Relaxed crystal structures

Al3Hf16N12Cl (P63/mmc), no spin, relaxed in r2SCAN:
{"group": "P6_3/mmc", "cell": {"a": 6.431, "c": 24.248}, "sites": [["Cl", "2d", "1/3", "2/3", 0.75], ["Al", "6h", 0.1655, 0.331, 0.25], ["Hf", "4e", 0, 0, 0.1599], ["Hf", "12k", 0.5013, 0.0026, 0.1598], ["Hf", "12k", 0.1666, 0.3332, 0.0558], ["Hf", "4f", "1/3", "2/3", 0.5562], ["N", "2a", 0, 0, 0], ["N", "6g", 0.5, 0, 0], ["N", "12k", 0.1648, 0.3296, 0.6055], ["N", "4f", "1/3", "2/3", 0.107]]}

Al3Hf16N12Br (P63/mmc), no spin, relaxed in r2SCAN:
{"group": "P6_3/mmc", "cell": {"a": 6.431, "c": 24.39}, "sites": [["Br", "2d", "1/3", "2/3", 0.75], ["Al", "6h", 0.1636, 0.3272, 0.25], ["Hf", "4e", 0, 0, 0.1592], ["Hf", "12k", 0.5005, 0.001, 0.1589], ["Hf", "12k", 0.1667, 0.3334, 0.0554], ["Hf", "4f", "1/3", "2/3", 0.5557], ["N", "2a", 0, 0, 0], ["N", "6g", 0.5, 0, 0], ["N", "12k", 0.1651, 0.3302, 0.6048], ["N", "4f", "1/3", "2/3", 0.1063]]}

AlHf4N3 (P63/mmc), relaxed in revTPSS:
{"group": "P6_3/mmc", "cell": {"a": 3.182, "c": 24.713}, "sites": [["Al", "2c", "1/3", "2/3", 0.25], ["Hf", "4e", 0, 0, 0.1577], ["Hf", "4f", "1/3", "2/3", 0.0548], ["N", "2a", 0, 0, 0], ["N", "4f", "1/3", "2/3", 0.6056]]}
